Relaxed structures from a DFT study of the etch step *WI + *I → WI2(g) (the W is an adatom, and takes I from the terrace) on W(110) with 3.5 I per nm² on its terrace

They can include metastable forms and reference structures, such as a clean host or a free molecule. Learned potentials proposed many of the starting structures, and made any amorphous part.

A slab (5 I and 65 W atoms), relaxed in r2SCAN+rVV10 with the first 32 atoms held:
70
Lattice="10.9511 0 0 -3.6504 10.3248 0 0 0 22.5" pbc="T T F"
W 0.913 1.291 6
W 3.65 1.291 6
W 6.388 1.291 6
W 9.126 1.291 6
W 0 3.872 6
W 2.738 3.872 6
W 5.475 3.872 6
W 8.213 3.872 6
W -0.913 6.453 6
W 1.825 6.453 6
W 4.563 6.453 6
W 7.301 6.453 6
W -1.825 9.034 6
W 0.913 9.034 6
W 3.65 9.034 6
W 6.388 9.034 6
W 0 0 8.235
W 2.738 0 8.235
W 5.476 0 8.235
W 8.213 0 8.235
W -0.913 2.581 8.235
W 1.825 2.581 8.235
W 4.563 2.581 8.235
W 7.301 2.581 8.235
W -1.825 5.162 8.235
W 0.913 5.162 8.235
W 3.65 5.162 8.235
W 6.388 5.162 8.235
W -2.738 7.744 8.235
W 0 7.744 8.235
W 2.738 7.744 8.235
W 5.475 7.744 8.235
W 0.923 1.295 10.469
W 3.648 1.292 10.48
W 6.376 1.285 10.468
W 9.125 1.293 10.489
W -0.009 3.851 10.457
W 2.734 3.867 10.487
W 5.483 3.881 10.473
W 8.211 3.871 10.477
W 4.557 6.449 10.469
W -0.905 6.456 10.468
W 1.825 6.452 10.474
W 7.301 6.452 10.48
W -1.827 9.019 10.465
W 0.916 9.036 10.477
W 6.389 9.036 10.475
W 3.664 9.055 10.452
W 6.356 5.191 12.646
W 9.104 5.176 12.633
W -2.704 7.719 12.638
W 5.505 7.734 12.634
W -0.923 10.297 12.637
W 1.851 10.314 12.637
W 0 0.003 12.654
W 8.178 0.02 12.65
W -0.87 2.561 12.652
W 1.789 2.592 12.67
W 4.593 2.586 12.654
W 7.277 2.569 12.668
W 0.933 5.153 12.675
W 3.674 5.179 12.725
W -0.007 7.746 12.734
W 2.725 7.764 12.666
W 1.828 6.462 14.61
I 3.208 1.555 14.927
I 8.68 3.561 14.941
I 5.914 9.355 14.954
I -0.294 7.773 15.647
I 4.028 5.291 15.651

A slab (5 I and 65 W atoms), relaxed in r2SCAN+rVV10 with the first 32 atoms held:
70
Lattice="10.9511 0 0 -3.6504 10.3248 0 0 0 22.5" pbc="T T F"
W 0.913 1.291 6
W 3.65 1.291 6
W 6.388 1.291 6
W 9.126 1.291 6
W 0 3.872 6
W 2.738 3.872 6
W 5.475 3.872 6
W 8.213 3.872 6
W -0.913 6.453 6
W 1.825 6.453 6
W 4.563 6.453 6
W 7.301 6.453 6
W -1.825 9.034 6
W 0.913 9.034 6
W 3.65 9.034 6
W 6.388 9.034 6
W 0 0 8.235
W 2.738 0 8.235
W 5.476 0 8.235
W 8.213 0 8.235
W -0.913 2.581 8.235
W 1.825 2.581 8.235
W 4.563 2.581 8.235
W 7.301 2.581 8.235
W -1.825 5.162 8.235
W 0.913 5.162 8.235
W 3.65 5.162 8.235
W 6.388 5.162 8.235
W -2.738 7.744 8.235
W 0 7.744 8.235
W 2.738 7.744 8.235
W 5.475 7.744 8.235
W 3.636 1.273 10.438
W 0.903 1.298 10.492
W 6.387 1.297 10.462
W 9.124 1.292 10.484
W 0.009 3.879 10.467
W 2.745 3.875 10.471
W 5.473 3.882 10.47
W 8.22 3.875 10.482
W -0.919 6.448 10.465
W 1.834 6.446 10.485
W 4.567 6.455 10.486
W 7.319 6.471 10.454
W -1.83 9.046 10.476
W 0.909 9.029 10.474
W 3.642 9.024 10.47
W 6.374 9.033 10.472
W 5.468 0.005 12.633
W 1.77 2.576 12.644
W 4.546 2.554 12.638
W 0.906 5.148 12.63
W -0.005 7.743 12.635
W 5.444 7.796 12.626
W 8.201 7.76 12.64
W -0.892 10.315 12.636
W 8.233 0.019 12.662
W 7.246 2.597 12.724
W 9.98 2.612 12.673
W -1.777 5.15 12.663
W 6.378 5.168 12.667
W 2.771 7.733 12.663
W -3.641 10.298 12.685
W 3.637 5.163 12.805
W 5.284 3.929 14.505
I 1.541 0.903 14.997
I 8.593 1.648 14.993
I 8.07 6.246 15.049
I 1.367 8.715 14.957
I 3.08 5.17 15.662

A slab (5 I and 65 W atoms), relaxed in r2SCAN+rVV10 with the first 32 atoms held:
70
Lattice="10.9511 0 0 -3.6504 10.3248 0 0 0 22.5" pbc="T T F"
W 0.913 1.291 6
W 3.65 1.291 6
W 6.388 1.291 6
W 9.126 1.291 6
W 0 3.872 6
W 2.738 3.872 6
W 5.475 3.872 6
W 8.213 3.872 6
W -0.913 6.453 6
W 1.825 6.453 6
W 4.563 6.453 6
W 7.301 6.453 6
W -1.825 9.034 6
W 0.913 9.034 6
W 3.65 9.034 6
W 6.388 9.034 6
W 0 0 8.235
W 2.738 0 8.235
W 5.476 0 8.235
W 8.213 0 8.235
W -0.913 2.581 8.235
W 1.825 2.581 8.235
W 4.563 2.581 8.235
W 7.301 2.581 8.235
W -1.825 5.162 8.235
W 0.913 5.162 8.235
W 3.65 5.162 8.235
W 6.388 5.162 8.235
W -2.738 7.744 8.235
W 0 7.744 8.235
W 2.738 7.744 8.235
W 5.475 7.744 8.235
W -0.012 3.852 10.438
W 3.66 9.058 10.447
W 0.917 1.284 10.486
W 3.654 1.305 10.466
W 6.387 1.294 10.478
W 9.121 1.289 10.5
W 2.743 3.877 10.472
W 5.474 3.877 10.502
W 8.211 3.873 10.475
W 7.294 6.443 10.467
W -0.906 6.457 10.457
W 1.834 6.451 10.47
W 4.566 6.456 10.475
W -1.828 9.033 10.485
W 0.905 9.033 10.465
W 6.388 9.023 10.469
W 5.445 0.017 12.632
W 1.834 2.529 12.648
W 4.513 2.59 12.637
W 10.027 2.606 12.636
W -1.811 5.168 12.618
W 0.896 5.15 12.632
W 2.754 7.745 12.641
W 5.507 7.749 12.627
W -2.738 7.781 12.648
W 4.6 10.293 12.647
W 10.924 0.019 12.699
W 7.303 2.581 12.74
W 6.348 5.194 12.659
W 0.042 7.709 12.732
W -0.869 10.293 12.66
W 3.637 5.166 12.814
W 1.921 6.366 14.501
I 6.835 0.747 14.969
I 0.32 1.793 15.005
I 7.794 4.451 14.972
I -1.34 8.67 14.983
I 3.817 4.723 15.699

A slab (3 I and 64 W atoms), relaxed in r2SCAN+rVV10 with the first 32 atoms held:
67
Lattice="10.9511 0 0 -3.6504 10.3248 0 0 0 22.5" pbc="T T F"
W 0.913 1.291 6
W 3.65 1.291 6
W 6.388 1.291 6
W 9.126 1.291 6
W 0 3.872 6
W 2.738 3.872 6
W 5.475 3.872 6
W 8.213 3.872 6
W -0.913 6.453 6
W 1.825 6.453 6
W 4.563 6.453 6
W 7.301 6.453 6
W -1.825 9.034 6
W 0.913 9.034 6
W 3.65 9.034 6
W 6.388 9.034 6
W 0 0 8.235
W 2.738 0 8.235
W 5.476 0 8.235
W 8.213 0 8.235
W -0.913 2.581 8.235
W 1.825 2.581 8.235
W 4.563 2.581 8.235
W 7.301 2.581 8.235
W -1.825 5.162 8.235
W 0.913 5.162 8.235
W 3.65 5.162 8.235
W 6.388 5.162 8.235
W -2.738 7.744 8.235
W 0 7.744 8.235
W 2.738 7.744 8.235
W 5.475 7.744 8.235
W 0.908 1.291 10.477
W 3.649 1.291 10.488
W 6.392 1.286 10.482
W 9.122 1.292 10.497
W 0.004 3.873 10.485
W 2.754 3.878 10.456
W 5.488 3.866 10.493
W 8.219 3.875 10.49
W 4.57 6.449 10.467
W 7.306 6.448 10.485
W -0.902 6.458 10.457
W 1.828 6.455 10.479
W -1.835 9.039 10.484
W 0.896 9.033 10.465
W 3.642 9.036 10.482
W 6.377 9.024 10.453
W 4.518 2.594 12.638
W 0.908 5.17 12.631
W 3.647 5.153 12.64
W -0.004 7.743 12.629
W 2.745 7.722 12.622
W 5.476 7.743 12.628
W -2.741 7.762 12.619
W -0.91 2.6 12.665
W 1.85 2.596 12.663
W 7.309 2.574 12.73
W -1.776 5.17 12.661
W 6.327 5.196 12.674
W -0.871 10.305 12.655
W 1.789 10.318 12.664
W 4.606 10.284 12.66
W 7.296 10.302 12.663
I 6.866 0.72 14.971
I 0.47 1.598 14.953
I 7.735 4.486 14.974

A slab (3 I and 64 W atoms), relaxed in r2SCAN+rVV10 with the first 32 atoms held:
67
Lattice="10.9511 0 0 -3.6504 10.3248 0 0 0 22.5" pbc="T T F"
W 0.913 1.291 6
W 3.65 1.291 6
W 6.388 1.291 6
W 9.126 1.291 6
W 0 3.872 6
W 2.738 3.872 6
W 5.475 3.872 6
W 8.213 3.872 6
W -0.913 6.453 6
W 1.825 6.453 6
W 4.563 6.453 6
W 7.301 6.453 6
W -1.825 9.034 6
W 0.913 9.034 6
W 3.65 9.034 6
W 6.388 9.034 6
W 0 0 8.235
W 2.738 0 8.235
W 5.476 0 8.235
W 8.213 0 8.235
W -0.913 2.581 8.235
W 1.825 2.581 8.235
W 4.563 2.581 8.235
W 7.301 2.581 8.235
W -1.825 5.162 8.235
W 0.913 5.162 8.235
W 3.65 5.162 8.235
W 6.388 5.162 8.235
W -2.738 7.744 8.235
W 0 7.744 8.235
W 2.738 7.744 8.235
W 5.475 7.744 8.235
W 0.914 1.291 10.477
W 3.651 1.286 10.492
W 6.386 1.292 10.474
W 9.122 1.293 10.483
W 0.007 3.868 10.478
W 2.737 3.872 10.451
W 5.48 3.873 10.492
W 8.223 3.882 10.467
W 1.831 6.448 10.478
W -0.909 6.451 10.464
W 4.563 6.451 10.476
W 7.298 6.457 10.486
W -1.83 9.036 10.486
W 0.906 9.022 10.467
W 3.647 9.037 10.484
W 6.377 9.042 10.452
W 4.527 2.607 12.64
W 10.004 2.6 12.644
W -1.82 5.165 12.635
W 0.913 5.162 12.632
W -2.716 7.728 12.62
W -0.001 7.738 12.635
W 2.709 7.77 12.644
W 4.594 10.303 12.643
W 10.926 0.003 12.652
W 1.815 2.597 12.654
W 7.323 2.589 12.671
W 3.632 5.167 12.654
W 6.432 5.156 12.668
W 5.464 7.766 12.652
W -0.892 10.286 12.668
W 1.825 10.302 12.671
I 5.886 1.645 14.941
I 1.408 0.943 14.958
I 5.056 6.102 14.958

A slab (3 I and 64 W atoms), relaxed in r2SCAN+rVV10 with the first 32 atoms held:
67
Lattice="10.9511 0 0 -3.6504 10.3248 0 0 0 22.5" pbc="T T F"
W 0.913 1.291 6
W 3.65 1.291 6
W 6.388 1.291 6
W 9.126 1.291 6
W 0 3.872 6
W 2.738 3.872 6
W 5.475 3.872 6
W 8.213 3.872 6
W -0.913 6.453 6
W 1.825 6.453 6
W 4.563 6.453 6
W 7.301 6.453 6
W -1.825 9.034 6
W 0.913 9.034 6
W 3.65 9.034 6
W 6.388 9.034 6
W 0 0 8.235
W 2.738 0 8.235
W 5.476 0 8.235
W 8.213 0 8.235
W -0.913 2.581 8.235
W 1.825 2.581 8.235
W 4.563 2.581 8.235
W 7.301 2.581 8.235
W -1.825 5.162 8.235
W 0.913 5.162 8.235
W 3.65 5.162 8.235
W 6.388 5.162 8.235
W -2.738 7.744 8.235
W 0 7.744 8.235
W 2.738 7.744 8.235
W 5.475 7.744 8.235
W 0.909 1.295 10.488
W 3.653 1.289 10.476
W 6.388 1.287 10.489
W 9.126 1.286 10.473
W 0.004 3.886 10.467
W 2.743 3.869 10.483
W 5.48 3.869 10.451
W 8.218 3.87 10.487
W 4.567 6.448 10.483
W -0.918 6.457 10.482
W 1.825 6.456 10.463
W 7.3 6.457 10.477
W -1.832 9.039 10.452
W 0.907 9.039 10.483
W 3.639 9.026 10.466
W 6.385 9.035 10.491
W 2.711 0.007 12.647
W 1.81 2.608 12.639
W 7.283 2.612 12.632
W 6.397 5.142 12.65
W 0.912 5.168 12.637
W 3.629 5.164 12.628
W 0.001 7.729 12.626
W 2.732 7.739 12.629
W -0.914 2.605 12.671
W 4.558 2.603 12.652
W -1.801 5.139 12.651
W -2.718 7.743 12.651
W 5.427 7.754 12.664
W -3.603 10.311 12.658
W 1.868 10.296 12.681
W 4.536 10.318 12.667
I 9.609 0.941 14.942
I 4.127 0.949 14.957
I 6.811 6.803 14.954

A molecule (2 I and 1 W atoms, net moment 4 μB), relaxed in r2SCAN+rVV10:
3
pbc="F F F"
W -0.145 0.116 -0.562
I 2.177 -1.038 -0.463
I -2.032 0.922 1.025

A slab (5 I and 65 W atoms), relaxed in r2SCAN+rVV10 with the first 32 atoms held:
70
Lattice="10.9511 0 0 -3.6504 10.3248 0 0 0 22.5" pbc="T T F"
W 0.913 1.291 6
W 3.65 1.291 6
W 6.388 1.291 6
W 9.126 1.291 6
W 0 3.872 6
W 2.738 3.872 6
W 5.475 3.872 6
W 8.213 3.872 6
W -0.913 6.453 6
W 1.825 6.453 6
W 4.563 6.453 6
W 7.301 6.453 6
W -1.825 9.034 6
W 0.913 9.034 6
W 3.65 9.034 6
W 6.388 9.034 6
W 0 0 8.235
W 2.738 0 8.235
W 5.476 0 8.235
W 8.213 0 8.235
W -0.913 2.581 8.235
W 1.825 2.581 8.235
W 4.563 2.581 8.235
W 7.301 2.581 8.235
W -1.825 5.162 8.235
W 0.913 5.162 8.235
W 3.65 5.162 8.235
W 6.388 5.162 8.235
W -2.738 7.744 8.235
W 0 7.744 8.235
W 2.738 7.744 8.235
W 5.475 7.744 8.235
W 0.915 1.29 10.489
W 3.651 1.288 10.477
W 6.387 1.291 10.481
W 9.127 1.292 10.474
W 0.001 3.883 10.47
W 2.722 3.856 10.456
W 5.475 3.88 10.467
W 8.199 3.865 10.465
W 1.822 6.448 10.487
W -0.91 6.451 10.481
W 4.562 6.453 10.474
W 7.301 6.456 10.478
W -1.826 9.02 10.468
W 0.919 9.044 10.475
W 3.648 9.028 10.468
W 6.402 9.055 10.451
W 8.193 0.026 12.633
W 4.584 2.566 12.632
W 7.267 2.606 12.637
W 9.103 5.144 12.638
W 8.194 7.764 12.636
W -3.62 10.297 12.65
W 1.864 10.304 12.649
W -0.909 2.581 12.654
W 1.792 2.614 12.652
W 0.937 5.13 12.671
W 3.636 5.178 12.674
W 6.394 5.159 12.737
W 5.499 7.741 12.664
W -0.007 7.772 12.654
W 2.747 7.771 12.725
W -0.916 10.295 12.667
W 4.571 6.461 14.607
I 3.206 1.621 14.94
I -0.506 6.115 14.928
I 9.586 0.948 14.955
I 2.733 8.144 15.649
I 6.514 4.905 15.653

A slab (5 I and 65 W atoms), relaxed in r2SCAN+rVV10 with the first 32 atoms held:
70
Lattice="10.9511 0 0 -3.6504 10.3248 0 0 0 22.5" pbc="T T F"
W 0.913 1.291 6
W 3.65 1.291 6
W 6.388 1.291 6
W 9.126 1.291 6
W 0 3.872 6
W 2.738 3.872 6
W 5.475 3.872 6
W 8.213 3.872 6
W -0.913 6.453 6
W 1.825 6.453 6
W 4.563 6.453 6
W 7.301 6.453 6
W -1.825 9.034 6
W 0.913 9.034 6
W 3.65 9.034 6
W 6.388 9.034 6
W 0 0 8.235
W 2.738 0 8.235
W 5.476 0 8.235
W 8.213 0 8.235
W -0.913 2.581 8.235
W 1.825 2.581 8.235
W 4.563 2.581 8.235
W 7.301 2.581 8.235
W -1.825 5.162 8.235
W 0.913 5.162 8.235
W 3.65 5.162 8.235
W 6.388 5.162 8.235
W -2.738 7.744 8.235
W 0 7.744 8.235
W 2.738 7.744 8.235
W 5.475 7.744 8.235
W 0.913 1.276 10.45
W 4.57 6.467 10.432
W 3.637 1.284 10.493
W 6.393 1.305 10.47
W 9.119 1.285 10.469
W 0.003 3.862 10.484
W 2.741 3.858 10.482
W 5.461 3.882 10.469
W 8.214 3.869 10.482
W -0.91 6.432 10.47
W 1.833 6.458 10.472
W 7.302 6.451 10.488
W -1.817 9.038 10.474
W 0.914 9.036 10.474
W 3.649 9.039 10.477
W 6.394 9.034 10.484
W 7.317 2.572 12.639
W 10.021 2.596 12.64
W 6.393 5.203 12.637
W -2.721 7.728 12.649
W 0.02 7.699 12.636
W 2.751 7.734 12.644
W 5.437 7.765 12.641
W -3.62 10.289 12.641
W 1.85 10.307 12.636
W 8.164 0.034 12.667
W 1.848 2.53 12.703
W 4.582 2.598 12.738
W -1.794 5.151 12.672
W 0.943 5.173 12.703
W 3.674 5.206 12.667
W -0.95 10.308 12.683
W 3.067 3.73 14.578
I 0.514 9.267 14.937
I 7.868 6.048 15.002
I 5.833 9.477 14.968
I 0.311 3.599 15.095
I 5.461 2.691 15.526

A slab (5 I and 65 W atoms), relaxed in r2SCAN+rVV10 with the first 32 atoms held:
70
Lattice="10.9511 0 0 -3.6504 10.3248 0 0 0 22.5" pbc="T T F"
W 0.913 1.291 6
W 3.65 1.291 6
W 6.388 1.291 6
W 9.126 1.291 6
W 0 3.872 6
W 2.738 3.872 6
W 5.475 3.872 6
W 8.213 3.872 6
W -0.913 6.453 6
W 1.825 6.453 6
W 4.563 6.453 6
W 7.301 6.453 6
W -1.825 9.034 6
W 0.913 9.034 6
W 3.65 9.034 6
W 6.388 9.034 6
W 0 0 8.235
W 2.738 0 8.235
W 5.476 0 8.235
W 8.213 0 8.235
W -0.913 2.581 8.235
W 1.825 2.581 8.235
W 4.563 2.581 8.235
W 7.301 2.581 8.235
W -1.825 5.162 8.235
W 0.913 5.162 8.235
W 3.65 5.162 8.235
W 6.388 5.162 8.235
W -2.738 7.744 8.235
W 0 7.744 8.235
W 2.738 7.744 8.235
W 5.475 7.744 8.235
W 0.92 1.271 10.44
W 4.573 6.466 10.432
W 3.647 1.286 10.491
W 6.394 1.303 10.47
W 9.131 1.291 10.478
W 0.004 3.862 10.486
W 2.736 3.869 10.474
W 5.46 3.879 10.466
W 8.21 3.873 10.474
W -0.912 6.433 10.472
W 1.829 6.45 10.482
W 7.299 6.455 10.486
W -1.82 9.039 10.476
W 0.912 9.037 10.477
W 3.646 9.039 10.484
W 6.392 9.036 10.486
W 7.311 2.578 12.618
W 10.021 2.583 12.621
W 6.392 5.186 12.637
W 0.016 7.727 12.633
W 2.752 7.733 12.63
W 5.444 7.755 12.642
W -3.621 10.31 12.65
W 2.696 0.001 12.677
W 5.499 0 12.661
W 8.164 0.035 12.675
W 1.835 2.566 12.682
W 4.599 2.591 12.715
W -1.788 5.118 12.669
W 3.663 5.188 12.663
W -2.722 7.724 12.654
W 0.903 5.166 12.756
W 2.792 3.872 14.599
I 0.46 9.303 14.941
I 7.829 6.016 14.98
I 5.832 9.47 14.967
I 5.004 2.695 15.617
I 0.768 5.239 15.692
